Relaxed point defects in AgNaMoO4 (Imma)

Each is one defect in a periodic cell, named by the atoms that it adds and removes. Nearby atoms may have rearranged, and its site needn't be the most stable one. Unless it was free, the lattice is the bulk crystal's, which may come from another functional.

One O vacancy (Ag12Mo12Na12O47, charge +2), loosely relaxed in r2SCAN:
83
Lattice="0 -6.3001 9.1244 0 6.3001 9.1244 -10.1194 3.15 4.5622" pbc="T T T"
Ag -0.094 -0.225 4.347
O -2.152 -1.566 4.389
Ag -6.688 3.136 4.589
O -1.854 1.531 4.667
O -4.72 1.582 4.659
Mo -3.294 1.54 5.706
O -10.064 2.965 6.558
O -0.382 -0.004 6.661
O -3.409 0.075 6.703
Na -1.867 -1.679 6.802
O -3.275 2.967 6.789
Na -1.681 4.683 6.849
Na -5.122 -1.539 6.923
O -6.637 3.043 6.903
O -0.069 -3.272 6.957
O -6.811 0.173 7.052
Mo -0.02 -4.735 7.99
Mo -6.673 1.655 8.016
O -1.45 -4.728 9.025
O -5.194 1.549 9.01
Ag -3.394 -3.159 9.141
Ag -3.405 0.098 9.115
O -8.073 1.827 9.093
Ag -3.399 3.21 9.098
O -8.283 4.985 9.067
O -0.387 1.342 9.179
O -1.375 4.469 9.22
O -5.319 -1.571 9.322
O -1.636 -1.328 9.322
O -5.6 4.33 9.622
Mo -0.086 -1.235 10.171
Mo -7.077 4.886 10.343
Mo -6.72 -1.548 10.394
O -6.731 6.403 11.133
Na -8.448 1.391 11.345
O -3.381 6.14 11.324
Na -5.009 -4.668 11.365
Na -1.659 -4.741 11.362
O -6.715 -3.014 11.402
O -6.674 -0.077 11.424
Na -4.943 1.466 11.448
O -3.409 3.214 11.444
O -3.307 -3.027 11.459
O -0.06 -0.084 11.514
Na -1.669 1.606 11.459
O -9.544 5.754 11.497
O -3.269 -0.128 11.57
O -7.699 3.74 11.712
Mo -9.607 4.191 12.286
Mo -3.504 4.717 12.394
Mo -3.291 -1.612 12.54
O -5.036 4.76 13.32
O -8.648 -1.581 13.501
O -8.917 2.356 13.492
Ag -0.031 -3.091 13.602
O -1.845 -1.681 13.581
O -4.731 -1.608 13.564
Ag -6.721 -0.051 13.714
Ag -6.665 6.353 13.726
O -4.814 1.555 13.827
Ag -6.646 3.021 13.755
Ag -0.074 3.13 13.77
O -8.593 7.57 13.83
O -1.951 1.569 13.914
Mo -10.066 7.707 14.822
Mo -3.407 1.541 14.907
O -9.924 0.345 15.446
Na -8.44 -1.551 15.863
Na -5.024 -1.594 15.923
O -3.396 0.074 15.936
O -3.472 2.995 15.925
O -6.757 0.167 15.978
O -10.107 6.414 16.049
O -0.04 0.079 16.128
O -6.791 3.102 16.063
Na -8.422 4.758 16.215
Mo -6.775 1.605 17.046
O -8.198 1.623 18.088
O -5.327 1.563 18.054
Ag -3.393 -0.024 18.2
Ag -10.117 3.161 18.368
O -8.196 4.798 18.551
Na -8.423 1.64 20.558

One O vacancy (Ag12Mo12Na12O47, charge +1, atomic moments summing to 0.8 μB), loosely relaxed in r2SCAN:
83
Lattice="0 -6.3001 9.1244 0 6.3001 9.1244 -10.1194 3.15 4.5622" pbc="T T T"
O -2.027 -1.604 4.362
Ag -0.029 -0.091 4.416
Ag -6.701 3.116 4.583
O -4.784 1.572 4.719
O -1.913 1.567 4.675
Mo -3.335 1.556 5.731
O -0.095 -0.099 6.674
O -3.365 0.083 6.724
O -10.118 3.004 6.658
Na -1.773 -1.618 6.825
O -3.31 2.987 6.814
O -0.071 -3.301 6.939
Na -5.068 -1.536 6.858
O -6.762 0.128 6.942
O -6.691 3.025 6.912
Na -5.077 4.706 6.861
Na -1.711 4.713 6.867
Mo -0.024 -4.748 7.978
Mo -6.684 1.586 7.958
O -1.452 -4.748 9.019
O -5.223 1.524 8.986
O -8.102 1.651 9.005
Ag -3.404 -3.156 9.142
Ag -3.398 0.107 9.133
Ag -3.392 3.179 9.11
O -8.303 5.013 9.058
O -0.501 1.213 9.187
O -1.408 4.557 9.241
O -5.328 -1.569 9.297
O -1.662 -1.388 9.329
O -5.53 4.446 9.412
Mo -0.11 -1.295 10.191
Mo -7.007 4.868 10.254
Mo -6.726 -1.551 10.373
O -6.697 6.332 11.19
Na -8.459 1.407 11.316
Na -5.021 -4.701 11.417
Na -1.665 -4.712 11.377
O -6.716 -3.018 11.379
O -6.677 -0.089 11.41
Na -1.658 1.598 11.424
O -3.409 3.229 11.429
O -3.362 6.162 11.383
O -3.348 -3.022 11.488
O -0.053 -0.117 11.52
Na -4.985 1.505 11.465
O -7.522 3.608 11.479
O -3.306 -0.121 11.585
O -9.476 5.781 11.613
Mo -9.519 4.216 12.404
Mo -3.43 4.714 12.424
Mo -3.314 -1.603 12.562
O -4.897 4.752 13.425
O -8.655 -1.576 13.497
Ag -0.04 -3.084 13.645
O -1.859 -1.679 13.594
O -4.747 -1.596 13.593
O -8.897 2.186 13.561
Ag -6.877 6.179 13.648
Ag -6.735 -0.016 13.712
Ag -0.079 3.151 13.731
Ag -0.014 0.03 13.795
Ag -6.762 3.286 13.767
O -8.627 7.764 13.839
O -4.885 1.621 13.852
O -2.006 1.571 13.86
Mo -10.092 7.79 14.84
Mo -3.441 1.573 14.886
O -10.001 0.291 15.514
Na -8.454 -1.537 15.859
O -3.428 0.105 15.913
O -3.428 3.026 15.909
O -6.779 0.174 15.989
O -10.083 6.414 15.971
O -0.036 0.068 16.107
O -6.754 3.099 16.079
Na -8.423 4.738 16.181
Mo -6.762 1.606 17.061
O -5.309 1.548 18.067
O -8.178 1.643 18.111
Ag -3.402 -0.018 18.22
O -8.205 4.797 18.529
Na -8.406 1.616 20.537

One Ag vacancy (Ag11Mo12Na12O48, charge -1), relaxed in r2SCAN:
83
Lattice="0 -6.3001 9.1244 0 6.3001 9.1244 -10.1194 3.15 4.5622" pbc="T T T"
Na -5.037 1.582 2.294
Na -1.646 1.515 2.366
O -1.973 -1.665 4.418
Ag 0 -3.072 4.525
Ag 0.001 3.082 4.594
Ag -6.767 3.154 4.578
O -4.835 1.594 4.701
O -1.971 1.669 4.702
Mo -3.386 1.606 5.727
O -10.115 3.043 6.629
O -3.355 0.13 6.736
Na -5.038 -1.575 6.826
Na -1.649 -1.51 6.754
O -3.406 3.059 6.766
Na -1.685 4.713 6.834
O 0.001 -3.263 6.905
O -6.709 0.097 6.915
O -6.759 3.025 6.946
O 0 3.017 6.938
Na -8.468 4.665 6.934
Na -5.078 4.731 6.856
Mo -6.727 1.549 7.955
Mo 0.001 1.579 8.004
O -1.439 -4.702 8.974
O -8.144 1.487 8.979
O -5.279 1.56 8.981
O -1.449 1.596 9.035
Ag -3.353 -3.148 9.122
Ag -3.348 0.004 9.104
Ag -3.371 3.153 9.121
Ag -3.348 6.304 9.142
O -1.448 4.708 9.208
O -5.303 -1.577 9.265
O -1.441 -1.588 9.27
O -5.278 4.744 9.263
O -8.143 4.82 9.267
Mo -6.747 -1.576 10.291
Mo 0 -1.585 10.298
Mo -6.727 4.756 10.29
O -6.738 -3.027 11.324
O 0.001 -3.032 11.337
O -6.755 -0.116 11.313
O -0.001 -0.12 11.315
Na -8.467 1.644 11.312
O -6.758 3.279 11.299
O -6.707 6.208 11.33
Na -5.078 1.574 11.388
Na -1.685 1.595 11.409
Na -8.43 7.862 11.395
O -3.36 -3.028 11.492
O -3.376 -0.117 11.483
O -3.407 3.248 11.477
O -3.357 6.177 11.509
O -10.118 3.264 11.613
Mo -10.117 -1.558 12.508
Mo -3.367 -1.569 12.516
Mo -3.388 4.7 12.516
O -8.673 -1.552 13.532
O -4.811 -1.569 13.541
O -1.926 -1.551 13.542
O -4.837 4.711 13.543
O -8.668 4.748 13.596
Ag -6.763 0.002 13.684
Ag -6.769 3.151 13.665
Ag -6.744 6.302 13.685
O -8.676 1.561 13.836
O -4.815 1.572 13.829
O -1.931 1.554 13.827
O -8.666 7.859 13.769
Mo -10.117 7.878 14.8
Mo -3.37 1.574 14.855
O -3.377 0.123 15.889
O -3.362 3.033 15.877
O -10.114 6.44 15.867
O -6.74 3.031 16.044
Na -8.43 4.742 15.971
O -6.756 0.12 16.055
Mo -6.748 1.58 17.078
O -8.189 1.6 18.105
O -5.304 1.58 18.103
Ag -10.118 3.156 18.247
O -8.188 4.705 18.388
O -10.118 3.276 20.617

One interstitial O atom (Ag12Mo12Na12O49, charge -2), loosely relaxed in r2SCAN:
85
Lattice="0 -6.3001 9.1244 0 6.3001 9.1244 -10.1194 3.15 4.5622" pbc="T T T"
Na -1.673 1.433 2.32
O -1.753 -1.182 4.079
O -4.796 1.692 4.71
O -1.936 1.681 4.714
Mo -3.369 1.622 5.739
O -9.986 3.042 6.613
O -3.374 0.117 6.701
Na -1.802 -1.667 6.772
O -3.368 3.05 6.811
O -6.718 2.991 6.929
O -0.027 2.995 6.932
O -6.703 0.08 6.973
O -0.04 0.083 6.974
Mo -6.699 1.547 7.977
Mo -0.044 1.55 7.979
O -8.13 1.553 9.015
O -5.252 1.557 9.002
O -1.493 1.561 8.999
O -1.241 -4.7 9.082
Ag -3.374 -0.031 9.104
Ag -10.066 3.156 9.107
Ag -3.375 3.295 9.106
O -5.29 -1.556 9.247
O -8.293 4.616 9.232
O -5.434 4.648 9.205
O -1.311 4.648 9.203
O -1.455 -1.55 9.251
Ag -3.374 -3.27 9.354
Mo -6.728 -1.576 10.274
Mo -0.015 -1.571 10.277
Mo -6.837 4.676 10.258
O -6.89 6.194 11.159
O -6.715 -3.031 11.308
O -0.023 -3.026 11.311
O -6.739 -0.113 11.287
O -0.007 -0.109 11.291
O -3.347 6.089 11.25
O -10.112 -0.125 11.447
Na -8.449 1.563 11.416
Na -5.028 1.582 11.435
Na -1.715 1.591 11.427
O -6.796 3.264 11.361
O -3.374 3.292 11.362
Na -5.056 7.704 11.441
O -3.366 -3.057 11.54
O -3.372 -0.136 11.512
Mo -10.019 -1.554 12.527
Mo -3.378 4.7 12.504
Mo -3.367 -1.582 12.552
O -5.001 5.176 13.16
O -8.522 -1.51 13.493
O -4.805 -1.61 13.572
O -1.927 -1.601 13.572
O -8.733 4.706 13.579
Ag -6.711 -3.153 13.679
Ag -0.024 -3.149 13.683
Ag -6.74 0.048 13.704
Ag -0.017 0.064 13.703
Ag -6.556 3.198 13.676
Ag -0.176 3.197 13.679
Ag -6.814 6.317 13.665
O -8.697 1.561 13.809
O -8.576 7.78 13.796
O -4.886 1.329 13.964
O -1.873 1.377 13.95
O -3.439 3.463 14.023
Mo -10.032 7.83 14.824
Mo -3.38 1.716 14.89
Na -8.414 -1.576 15.936
Na -4.937 4.621 15.868
O -10.065 6.413 15.919
Na -5.04 -1.489 15.958
Na -1.706 -1.494 15.96
O -3.369 0.19 15.972
O -6.748 3.016 16.001
Na -8.411 4.708 15.98
O -6.82 0.091 16.143
O -3.36 2.823 16.359
Mo -6.843 1.594 17.089
O -8.339 1.647 18.056
Ag -3.364 0.049 18.183
O -5.497 1.599 18.202
O -8.169 4.705 18.371
Na -8.451 1.581 20.494
O -10.049 3.247 20.698

One interstitial O atom (Ag12Mo12Na12O49, charge -1, atomic moments summing to 0.9 μB), loosely relaxed in r2SCAN:
85
Lattice="0 -6.3001 9.1244 0 6.3001 9.1244 -10.1194 3.15 4.5622" pbc="T T T"
Na -1.66 1.484 2.333
O -1.799 -1.255 4.198
O -4.802 1.671 4.719
O -1.941 1.661 4.717
Mo -3.372 1.634 5.75
Na -1.777 -1.633 6.748
O -3.375 0.145 6.733
O -10.04 3.043 6.687
O -3.371 3.074 6.807
O -0.017 -3.28 6.871
O -6.724 3.016 6.929
O -0.025 3.022 6.924
O -6.706 0.099 6.958
O -0.036 0.104 6.954
Mo -6.715 1.564 7.967
Mo -0.029 1.57 7.962
O -8.156 1.563 8.992
O -5.272 1.578 8.995
O -1.472 1.579 8.99
O -1.311 -4.699 9.065
Ag -3.371 -0.035 9.093
Ag -10.066 3.192 9.121
Ag -3.377 3.212 9.167
O -8.222 4.664 9.237
Ag -3.36 -3.351 9.309
O -5.281 -1.609 9.258
O -1.456 -1.6 9.26
O -5.35 4.692 9.266
O -1.398 4.686 9.255
Mo -6.732 -1.6 10.269
Mo -0.008 -1.588 10.276
Mo -6.788 4.702 10.287
O -6.849 6.198 11.232
O -6.739 -3.045 11.315
O -6.74 -0.131 11.273
O -0.01 -0.119 11.282
O -3.324 6.112 11.295
Na -8.447 1.564 11.41
Na -5.045 1.55 11.402
Na -1.704 1.566 11.398
O -6.774 3.267 11.357
O -3.367 -3.082 11.5
O -3.374 -0.163 11.462
O -3.379 3.269 11.525
Na -5.076 7.753 11.459
Mo -10.078 -1.561 12.505
Mo -3.37 -1.6 12.512
Mo -3.374 4.769 12.508
O -4.971 5.132 13.228
O -4.801 -1.621 13.54
O -1.936 -1.599 13.541
O -8.595 -1.542 13.482
O -8.708 4.721 13.549
Ag -6.735 -3.149 13.686
Ag 0.001 -3.144 13.686
Ag -6.762 -0.005 13.679
Ag -6.61 3.189 13.669
Ag -0.097 3.179 13.669
Ag -6.823 6.358 13.687
O -4.839 1.286 13.793
O -1.911 1.378 13.801
O -8.69 1.553 13.809
O -8.649 7.837 13.803
O -3.501 3.503 14.353
Mo -3.386 1.682 14.754
Mo -10.086 7.856 14.847
Na -8.413 -1.574 15.939
Na -1.721 -1.497 15.949
O -10.116 0.114 15.882
Na -4.953 4.661 15.887
O -10.089 6.416 15.907
Na -5.026 -1.497 15.957
O -3.374 0.28 15.968
O -6.709 3.009 15.982
Na -8.414 4.706 15.961
O -6.755 0.095 16.1
O -3.323 2.844 16.372
Mo -6.778 1.585 17.067
O -8.259 1.616 18.044
Ag -3.364 0.028 18.176
O -5.418 1.599 18.181
Ag -10.116 3.161 18.243
O -8.171 4.69 18.362
Na -8.456 1.589 20.503
O -10.11 3.255 20.652

One interstitial Na atom (Ag12Mo12Na13O48, charge +1), loosely relaxed in r2SCAN:
85
Lattice="0 -6.3001 9.1244 0 6.3001 9.1244 -10.1194 3.15 4.5622" pbc="T T T"
Ag -0.028 -0.064 4.572
Ag -6.729 3.135 4.644
Ag -0.004 3.143 4.641
O -4.778 1.48 4.725
O -1.929 1.514 4.711
Na -3.4 -1.551 5.536
Mo -3.349 1.576 5.745
O -3.363 3.08 6.708
O -3.325 0.133 6.828
O -10.044 3.049 6.779
O -6.769 0.084 6.913
Na -8.405 4.715 6.903
Na -5.094 4.725 6.855
O -6.71 3.004 6.974
O -0.024 3.024 6.987
Na -5.38 -1.633 7.402
Na -1.377 -1.568 7.379
Mo -6.773 1.53 7.969
Ag -3.361 3.105 8.886
O -1.399 -4.607 8.96
O -8.221 1.549 8.984
O -5.353 1.451 9.009
O -1.368 1.451 9.013
Ag -10.117 0.016 9.126
Ag -3.369 -3.238 9.249
Ag -3.37 0.083 9.249
O -8.233 4.715 9.286
O -5.355 4.736 9.322
O -1.377 4.743 9.322
O -5.182 -1.58 9.576
O -1.562 -1.574 9.558
Mo -6.804 4.725 10.327
Mo -6.714 -1.576 10.468
Mo -0.032 -1.569 10.456
O -3.361 3.151 11.06
O -3.366 6.324 11.05
O -6.792 3.253 11.342
O -6.816 6.197 11.335
Na -1.636 -4.713 11.393
Na -8.386 1.578 11.392
Na -5.082 1.569 11.405
Na -1.662 1.567 11.408
O -6.791 -3.054 11.452
O -10.051 -0.093 11.455
O -6.778 -0.104 11.471
O -10.062 3.26 11.467
Na -8.455 7.873 11.469
O -3.366 -3.051 11.603
O -3.372 -0.098 11.617
Mo -3.368 4.742 11.88
Mo -10.075 -1.542 12.513
Mo -10.068 4.696 12.535
Mo -3.369 -1.579 12.604
O -4.762 4.74 12.957
O -1.995 4.75 12.985
O -8.661 -1.566 13.56
O -4.824 -1.589 13.616
O -1.916 -1.581 13.618
O -8.62 4.715 13.553
Ag -6.759 3.154 13.686
Ag -6.7 6.244 13.694
Ag -6.787 0.047 13.766
O -4.816 1.668 13.829
O -1.957 1.69 13.843
O -8.827 1.596 13.855
O -8.619 7.865 13.858
Mo -3.39 1.601 14.858
Mo -10.053 7.879 14.894
O -3.38 0.097 15.814
O -3.411 3.047 15.941
O -10.07 6.409 15.912
Na -1.646 -1.559 15.977
O -10.067 0.1 15.995
O -10.092 3.047 16.032
O -6.842 3.033 16.021
Na -8.477 4.729 15.954
O -6.746 0.119 16.076
O 0 0.136 16.066
Mo -6.803 1.591 17.085
Ag -3.377 0.049 17.998
O -8.218 1.566 18.133
O -5.36 1.694 18.092
Ag -10.081 3.214 18.322
O -8.036 4.73 18.426
Na -5.099 1.584 20.522

One interstitial Ag atom (Ag13Mo12Na12O48, charge +1), loosely relaxed in r2SCAN:
85
Lattice="0 -6.3001 9.1244 0 6.3001 9.1244 -10.1194 3.15 4.5622" pbc="T T T"
O -0.012 -0.17 2.232
Na -1.656 1.402 2.436
O -1.99 -1.571 4.364
Ag -6.716 3.084 4.561
Ag -0.051 3.06 4.552
O -1.855 1.651 4.69
O -4.754 1.491 4.754
Mo -3.289 1.643 5.731
Na -4.924 -1.064 6.313
O -3.357 3.108 6.735
Na -1.632 -1.545 6.788
O -3.197 0.21 6.779
Na -8.499 4.638 6.776
O -6.765 0.106 6.851
O -6.758 3.014 6.906
Na -5.089 4.71 6.872
Mo -6.751 1.548 7.913
O -1.379 -4.866 8.924
O -5.299 1.535 8.919
O -8.177 1.519 8.956
O -1.441 1.55 8.977
O -1.336 -1.431 9.131
Ag -3.358 0.005 9.124
Ag -10.048 3.089 9.136
Ag -3.361 3.12 9.075
O -8.153 4.701 9.217
O -5.278 4.671 9.285
O -1.466 4.712 9.28
O -5.316 -1.428 9.406
Ag -2.664 -3.23 9.599
Mo -6.742 4.678 10.283
Mo -0.024 4.695 10.295
Mo -6.81 -1.554 10.369
O -0.056 -3.045 11.194
O -6.769 -3.044 11.342
Na -1.67 1.534 11.349
Na -5.079 1.556 11.343
O -6.769 3.207 11.278
O -6.783 6.125 11.332
O -10.105 -0.156 11.45
O -6.848 -0.102 11.38
Na -8.451 1.583 11.403
O -3.325 3.211 11.405
O -10.093 3.28 11.442
O -3.372 6.161 11.398
Na -8.451 7.833 11.373
Na -5.087 7.805 11.439
O -3.399 -0.154 11.497
O -10.117 6.182 11.545
O -3.458 -3.091 11.634
Mo -10.059 -1.632 12.447
Mo -3.378 4.684 12.396
Mo -10.114 4.702 12.522
Mo -3.421 -1.567 12.576
O -4.879 4.656 13.334
O -8.632 -1.617 13.48
O -4.856 -1.538 13.61
O -1.979 -1.546 13.587
Ag -0.053 0.018 13.644
O -8.683 4.662 13.57
Ag -6.912 6.346 13.611
Ag -6.746 -0.004 13.7
O -1.935 1.528 13.734
Ag -6.734 3.151 13.681
Ag -0.022 3.166 13.655
O -8.594 1.585 13.83
O -4.818 1.553 13.78
O -8.714 7.89 13.813
Mo -10.066 1.604 14.805
Mo -3.359 1.581 14.769
O -3.295 3.132 15.683
O -3.381 0.197 15.887
O -10.088 3.014 15.88
O -10.117 6.376 15.865
Na -1.663 -1.553 15.99
O -6.887 -0.022 16.036
Na -8.419 4.706 15.98
O -6.896 2.868 16.095
Mo -6.971 1.381 17.102
Ag -4.794 3.255 17.217
O -8.441 1.424 18.075
Ag -3.422 0.032 18.215
O -5.585 1.302 18.223
O -8.199 4.695 18.409
O -10.062 3.224 20.541

O in place of one Na atom (Ag12Mo12Na11O49, charge -1), loosely relaxed in r2SCAN:
84
Lattice="0 -6.3001 9.1244 0 6.3001 9.1244 -10.1194 3.15 4.5622" pbc="T T T"
O -0.767 -0.141 1.773
O -1.875 -1.475 4.382
O -4.822 1.611 4.698
O -1.937 1.621 4.687
Mo -3.376 1.605 5.717
O -3.367 0.139 6.729
O -0.025 -3.236 6.832
Na -1.687 -1.544 6.799
O -3.379 3.054 6.751
Na -5.033 -1.562 6.86
O -9.52 2.891 6.924
Na -5.106 4.749 6.898
O -6.695 0.075 6.975
O -6.575 2.945 6.993
Mo -0.079 -4.692 7.867
Mo -6.636 1.523 8.023
O -1.538 -4.618 8.878
O -1.436 1.524 8.915
Ag -9.988 6.214 9.008
Ag -3.404 -3.079 9.128
Ag -3.354 -0.021 9.126
Ag -10.084 0.097 9.074
O -5.181 1.523 9.05
O -8.058 1.556 9.075
Ag -3.352 3.195 9.113
O -1.271 4.386 9.08
O -1.462 -1.511 9.21
Ag -10.006 3.218 9.153
Ag -3.311 6.321 9.153
O -5.344 -1.567 9.328
O -5.248 4.746 9.302
O -8.121 4.736 9.413
Mo -0.036 -1.513 10.269
Mo -6.777 -1.559 10.367
Mo -6.666 4.742 10.377
O -0.133 -2.923 11.313
O -0.014 -0.051 11.296
Na -1.767 -4.544 11.443
O -6.786 -3.008 11.402
O -6.75 -0.11 11.397
Na -8.402 1.576 11.442
Na -1.7 1.591 11.389
O -6.661 3.278 11.404
O -10.109 6.139 11.392
O -6.688 6.214 11.384
Na -5.097 -4.651 11.457
O -3.445 -2.967 11.506
O -3.386 -0.074 11.524
Na -5.041 1.579 11.458
O -10.08 3.239 11.467
O -3.317 3.312 11.49
O -3.468 6.231 11.483
Mo -10.108 4.717 12.466
Mo -3.336 4.778 12.506
Mo -3.415 -1.526 12.551
O -8.769 -1.555 13.437
O -1.956 -1.556 13.549
O -8.679 4.743 13.513
O -4.846 -1.526 13.592
O -4.747 4.719 13.57
Ag -0.023 -0.002 13.656
Ag -6.735 3.153 13.736
Ag -6.675 6.277 13.735
O -8.596 7.824 13.75
Ag -6.878 -3.025 13.847
Ag -6.871 -0.063 13.817
O -8.684 1.579 13.838
O -4.829 1.566 13.849
O -1.951 1.597 13.826
Mo -10.036 7.736 14.766
Mo -3.384 1.588 14.866
Na -1.686 -1.61 15.888
O -3.364 0.145 15.917
O -3.385 3.063 15.864
O -10.052 6.337 15.853
O -0.077 0.114 16.011
Na -8.392 4.709 15.993
O -6.629 0.206 16.106
O -6.722 3.083 16.079
Mo -6.712 1.632 17.126
O -8.189 1.603 18.115
O -5.291 1.652 18.188
O -8.215 4.737 18.452
Na -8.44 1.575 20.504

O in place of one Na atom (Ag12Mo12Na11O49, charge -3), loosely relaxed in r2SCAN:
84
Lattice="0 -6.3001 9.1244 0 6.3001 9.1244 -10.1194 3.15 4.5622" pbc="T T T"
O -0.549 -0.402 1.965
O -1.867 -1.563 4.349
O -2.07 1.583 4.634
O -4.927 1.575 4.744
Ag -7.648 3.267 5.44
Mo -3.445 1.589 5.703
Na -1.677 -1.431 6.624
O -0.213 -3.221 6.719
O -3.407 0.128 6.739
O -3.383 3.044 6.733
Na -1.699 4.594 6.661
Na -4.971 -1.583 6.872
O -6.678 -0.039 7.055
O -6.257 2.741 7.172
Mo -0.162 -4.728 7.679
Mo -6.561 1.352 8.169
Ag -9.309 3.303 8.28
O -1.446 -4.728 8.917
O -1.318 1.583 8.868
O -1.545 -1.358 8.957
O -1.662 4.47 8.997
Ag -3.268 -3.027 9.15
Ag -3.362 -0.006 9.12
O -8.078 1.513 9.094
Ag -3.496 3.02 9.089
O -5.185 1.335 9.301
O -5.301 4.729 9.323
O -5.428 -1.572 9.37
O -8.147 4.699 9.82
Mo -0.167 -1.358 10.091
Mo -0.262 4.509 10.084
Mo -6.842 -1.582 10.439
Mo -6.583 4.722 10.564
O -0.458 -2.734 11.105
O -0.064 0.05 11.186
O -0.094 3.118 11.198
Na -1.623 -4.707 11.414
O -6.789 -3.05 11.411
O -6.799 -0.125 11.438
Na -8.431 1.574 11.414
Na -1.779 1.58 11.367
O -10.066 3.259 11.395
O -10.082 6.185 11.356
O -3.368 -3.043 11.502
O -3.334 -0.127 11.505
O -6.52 3.22 11.532
O -3.373 3.287 11.486
O -6.544 6.233 11.511
O -3.425 6.202 11.488
Na -5.052 -4.596 11.575
Na -5.069 1.423 11.626
Mo -10.025 4.734 12.361
Mo -3.303 -1.591 12.537
Mo -3.342 4.748 12.512
O -8.719 -1.583 12.988
O -8.578 4.752 13.42
O -1.82 -1.584 13.496
Ag -0.012 3.191 13.535
O -4.679 -1.574 13.604
O -4.729 4.729 13.607
O -8.763 1.628 13.74
O -8.879 7.826 13.691
O -2.017 1.571 13.764
Ag -6.735 3.117 13.834
Ag -6.772 6.383 13.827
O -4.881 1.563 13.897
Ag -7.455 -0.209 14.415
Mo -3.406 1.553 14.858
O -0.212 0.067 15.846
Na -5.124 -1.578 15.948
O -3.329 0.099 15.883
O -3.372 3.014 15.884
O -8.444 -1.514 15.978
Na -8.437 4.734 15.956
O -6.246 0.403 16.25
O -6.669 3.191 16.165
Mo -6.516 1.786 17.265
Ag -9.391 -0.17 17.532
Ag -10.096 3.075 18.096
Ag -3.379 0.007 18.25
O -8.024 1.615 18.203
O -5.111 1.814 18.351
O -8.288 4.718 18.503
Na -8.432 1.572 20.513

O in place of one Na atom (Ag12Mo12Na11O49, charge -2, atomic moments summing to 0.9 μB), relaxed in r2SCAN:
84
Lattice="0 -6.3001 9.1244 0 6.3001 9.1244 -10.1194 3.15 4.5622" pbc="T T T"
O -0.425 -0.36 2.037
O -1.861 -1.567 4.341
O -2.006 1.576 4.641
O -4.879 1.591 4.739
Ag -7.394 3.307 5.23
Mo -3.398 1.589 5.701
Na -1.676 -1.443 6.639
O -3.398 0.129 6.737
O -3.348 3.039 6.745
Na -1.682 4.627 6.702
O -0.199 -3.227 6.753
Na -5.039 4.711 6.834
Na -4.985 -1.587 6.873
O -6.688 -0.016 7.022
O -6.329 2.791 7.135
Mo -0.149 -4.714 7.732
Mo -6.603 1.384 8.127
Ag -9.431 3.412 8.385
O -1.331 1.608 8.795
O -1.459 -4.72 8.93
O -1.509 -1.357 8.991
O -8.135 1.533 9.028
Ag -3.3 -3.042 9.141
Ag -3.368 -0.003 9.117
Ag -3.464 3.022 9.098
O -1.606 4.524 9.056
O -5.234 1.347 9.258
O -5.28 4.717 9.308
O -5.393 -1.596 9.408
O -8.143 4.667 9.721
Mo -0.137 -1.372 10.122
Mo -0.2 4.546 10.128
Mo -6.816 -1.594 10.462
Mo -6.589 4.71 10.508
O -0.398 -2.75 11.147
O -0.053 0.046 11.202
O -0.071 3.128 11.204
O -10.063 3.258 11.341
O -10.072 6.194 11.263
Na -1.655 -4.711 11.371
O -6.798 -0.125 11.441
Na -8.423 1.565 11.409
Na -1.769 1.58 11.366
O -6.8 -3.051 11.467
O -3.375 -3.049 11.49
O -3.323 -0.136 11.499
O -6.524 3.223 11.489
O -3.371 3.282 11.476
O -6.569 6.214 11.465
O -3.415 6.201 11.484
Na -5.063 -4.614 11.556
Na -5.063 1.425 11.609
Mo -10.038 4.743 12.296
Mo -3.315 -1.599 12.533
Mo -3.335 4.742 12.507
O -8.715 -1.536 13.093
O -8.595 4.758 13.351
O -1.836 -1.611 13.508
O -4.7 -1.573 13.59
Ag -0.01 3.162 13.558
O -4.726 4.726 13.597
O -8.827 7.844 13.728
O -8.726 1.623 13.774
O -2.011 1.576 13.769
Ag -6.731 3.138 13.803
Ag -6.738 6.368 13.789
O -4.873 1.569 13.903
Ag -7.5 -0.265 14.481
Mo -3.4 1.56 14.861
O -3.318 0.103 15.887
O -0.17 0.088 15.894
O -3.363 3.02 15.892
O -8.527 -1.536 16.016
Na -8.432 4.73 15.952
O -6.313 0.326 16.204
O -6.692 3.147 16.151
Mo -6.581 1.722 17.226
Ag -9.774 -0.159 17.84
Ag -10.114 3.098 18.126
Ag -3.388 0.014 18.249
O -8.086 1.559 18.156
O -5.189 1.767 18.316
O -8.262 4.706 18.53
Na -8.422 1.575 20.509
